Relaxed surfaces of Mg2P2O7 (P21/c)

Miller indices refer to the conventional cell with roughly a = 7.0 Å, b = 8.3 Å, c = 9.1 Å, beta = 113.9°. A slab's termination, or an adsorbate's site, needn't be the most stable one. Unless it was free, the lattice is the bulk crystal's, which may come from another functional.

A (110) slab (24 Mg, 84 O and 24 P atoms), relaxed in r2SCAN with the first 46 atoms held:
132
Lattice="9.0698 0 0 -2.8013 10.4514 0 0 0 28.7463" pbc="T T F"
O 6.232 3.192 11.49
O 3.504 1.858 12.208
O 5.643 0.493 12.414
Mg 2.716 3.682 12.539
O 1.963 5.577 12.541
O 6.498 5.693 12.452
O 4.478 7.198 12.455
O 1.108 0.308 12.556
O 8.311 1.996 12.677
Mg 3.81 9.114 12.667
Mg 7.659 4.025 12.845
O 0.324 7.472 12.987
P 4.479 1.158 13.142
Mg -0.317 9.321 13.077
P 5.492 6.449 13.312
P -0.056 0.84 13.387
P 0.957 6.213 13.494
O 5.237 10.208 13.822
O 5.067 2.376 13.971
O -0.057 5.191 13.996
O 6.402 7.6 13.969
O 3.777 0.174 14.076
O 2.075 3.292 14.348
O 4.859 5.634 14.398
O 3.158 8.752 14.671
O 0.532 1.326 14.777
O 6.991 3.735 14.751
O 1.867 6.55 14.776
O -1.104 9.169 14.925
P 5.978 2.713 15.253
P 1.443 2.477 15.434
P -2.079 8.086 15.36
P 2.456 7.768 15.604
Mg 4.45 10.056 15.669
O 6.61 1.454 15.759
Mg -0.724 4.901 15.901
O -1.377 6.93 16.069
Mg 0.323 10.264 16.079
O 4.972 3.349 16.206
Mg 4.218 5.244 16.207
O 5.827 8.618 16.191
O 2.457 1.728 16.292
O 0.437 3.233 16.295
O 1.292 8.433 16.332
O 3.431 7.068 16.538
O 0.702 5.734 17.257
O 5.327 6.768 7.301
O -0.001 1.556 7.35
O 4.708 1.667 7.423
O 1.031 6.854 7.419
O 7.416 3.566 7.455
O 3.986 8.968 7.523
O -0.521 8.902 7.697
O 3.339 3.822 7.776
Mg 6.635 5.365 7.886
Mg 1.44 0.266 7.991
Mg 5.984 0.266 8.06
Mg 2.422 5.581 8.08
P 8.187 2.478 8.167
P 4.585 7.752 8.186
P 3.81 2.487 8.316
P 0.012 7.598 8.253
O -1.095 6.615 8.727
O 2.672 1.605 8.883
O 7.276 1.602 9.078
O 0.139 3.293 9.11
O 3.587 6.935 9.05
O 5.701 8.324 9.188
O 2.159 10.048 9.52
O 4.72 2.808 9.628
O 5.996 5.019 9.745
O 0.725 7.923 9.671
O 1.642 5.15 9.819
O -2.057 10.377 9.797
P 0.692 4.091 10.346
P 6.184 9.234 10.4
P 1.479 9.094 10.453
P 5.274 3.952 10.575
Mg -1.691 6.349 10.717
Mg 2.128 1.08 10.884
Mg 3.094 6.417 11.045
Mg 6.987 1.337 11.117
O -0.469 4.725 11.107
O 4.957 9.848 11.08
O 1.413 3.036 11.176
O -2.071 8.262 11.216
O 4.083 4.573 11.296
O 2.444 8.325 11.347
O 0.406 9.812 11.26
O 4.49 0.601 17.399
O 2.851 4.353 17.45
O -0.065 0.664 17.53
O 3.727 9.566 17.486
O 7.403 4.201 17.639
O 5.522 5.89 17.57
Mg -0.053 7.589 17.629
Mg 3.84 2.509 17.701
O -0.824 9.529 17.667
Mg 4.807 7.846 17.862
Mg -0.445 2.577 18.03
P 1.66 4.974 18.172
P -2.051 10.143 18.347
P 2.654 10.283 18.294
P 6.242 4.835 18.4
O 5.292 3.776 18.927
O 6.19 9.001 18.949
O 0.938 3.907 19.002
O 6.209 1.003 19.075
O 2.214 6.118 19.118
O 1.974 9.329 19.226
O 1.233 0.602 19.558
O 6.796 5.633 19.636
O 3.347 1.991 19.696
O -0.342 7.324 19.669
O 4.263 7.321 19.863
O 8.029 2.311 20.019
P 3.124 6.439 20.43
P 6.922 1.328 20.493
P 2.35 1.174 20.56
P -1.253 6.448 20.58
Mg 4.512 3.345 20.666
Mg 0.95 8.66 20.687
Mg 5.494 8.66 20.755
Mg 0.299 3.561 20.86
O 7.455 0.024 21.05
O 3.595 5.104 20.97
O 0.147 10.409 21.224
O 5.904 2.072 21.327
O -0.481 5.36 21.291
O 2.226 7.259 21.323
O 1.607 2.158 21.446
O 6.936 7.37 21.396

A (001) slab (16 Mg, 56 O and 16 P atoms), relaxed in r2SCAN with the first 56 atoms held:
88
Lattice="6.9535 0 0 0 8.2902 0 0 0 33.5174" pbc="T T F"
O 1.748 4.952 11.625
Mg 0.258 3.562 11.698
O 5.695 5.069 11.744
O 3.573 1.411 11.785
O 5.984 1.956 12.217
P 5.283 6.419 12.33
P 4.616 1.872 12.886
O 3.915 6.334 12.999
O 6.326 6.879 13.432
O 4.204 3.221 13.472
Mg 2.688 4.728 13.518
O 1.197 3.338 13.591
O 4.511 0.748 13.906
Mg 2.937 7.793 14.073
O 1.583 0.914 14.177
O 1.576 6.291 14.297
P 0.994 2.222 14.609
P 0.124 6.367 14.758
O 6.496 2.146 15.069
O 6.489 5.059 15.19
Mg 5.135 3.648 15.294
O 3.561 4.893 15.461
Mg 5.384 0.583 15.849
O 6.875 7.483 15.776
O 1.746 2.734 15.935
O 3.868 7.366 15.895
O 4.157 2.189 16.368
P 3.456 6.017 16.481
P 2.789 2.273 17.037
O 2.088 6.102 17.15
O 2.377 0.924 17.623
O 4.499 5.556 17.582
O 6.324 0.807 17.742
Mg 0.861 7.707 17.669
O 2.684 3.397 18.056
Mg 1.11 4.642 18.224
O 6.71 3.231 18.328
O 6.703 6.145 18.448
P 6.121 1.923 18.76
P 5.251 6.069 18.908
O 4.669 2 19.22
O 4.662 7.376 19.34
Mg 3.308 0.497 19.444
O 1.734 7.542 19.612
O 5.048 4.952 19.926
Mg 3.557 3.562 19.999
O 2.041 5.069 20.045
O 6.872 1.411 20.086
O 2.33 1.956 20.518
P 1.629 6.419 20.631
P 0.962 1.872 21.187
O 0.261 6.334 21.3
O 2.672 6.879 21.733
O 0.55 3.221 21.773
Mg 5.987 4.728 21.819
O 4.497 3.338 21.892
O 0.555 6.742 7.245
P 6.811 6.811 8.515
O 5.419 6.102 8.667
O 6.522 8.208 9.147
O 3.172 0.874 9.415
Mg 4.45 7.73 9.481
O 0.687 5.923 9.655
Mg 4.515 4.875 9.873
O 3.16 6.263 10.04
O 3.613 3.25 10.097
P 2.901 1.961 10.408
O 1.394 2.128 10.73
P 1.797 6.204 10.741
Mg 0.095 0.495 11.013
O 5.362 7.546 11.325
O 1.487 7.49 11.462
O 4.758 0.8 22.055
O 0.883 0.744 22.193
Mg 6.15 7.795 22.504
P 4.448 2.086 22.777
O 4.852 6.162 22.787
P 3.344 6.329 23.109
O 2.633 5.041 23.42
O 3.085 2.028 23.477
Mg 1.73 3.415 23.644
O 5.558 2.367 23.862
Mg 1.795 0.56 24.037
O 3.073 7.416 24.102
O 6.676 0.082 24.37
O 0.826 2.188 24.85
P 6.387 1.479 25.002
O 5.69 1.549 26.272
